Relaxed structures from a DFT study of ZrCl3 (P63/mcm)

They can include metastable forms and reference structures, such as a clean host or a free molecule. Learned potentials proposed many of the starting structures, and made any amorphous part.

A crystal (ZrCl3), relaxed in rev-vdW-DF2:
{"group": "C2/m", "cell": {"a": 23.134, "b": 13.317, "c": 6.692, "beta": 106.75}, "sites": [["Cl", "4i", 0.0217, 0, 0.7856], ["Cl", "4i", 0.225, 0.5, 0.7032], ["Cl", "4i", 0.2329, 0, 0.7184], ["Cl", "8j", 0.1014, 0.1322, 0.454], ["Cl", "8j", 0.1433, 0.1324, 0.0371], ["Cl", "8j", 0.2282, 0.2504, 0.7131], ["Zr", "4i", 0.0846, 0, 0.1699], ["Zr", "8j", 0.2071, 0.1219, 0.4145]]}

A crystal (ZrCl3), relaxed in rev-vdW-DF2:
{"group": "P6_3/mcm", "cell": {"a": 6.372, "c": 6.019}, "sites": [["Cl", "6g", 0, 0.3228, 0.75], ["Zr", "2b", 0, 0, 0]]}
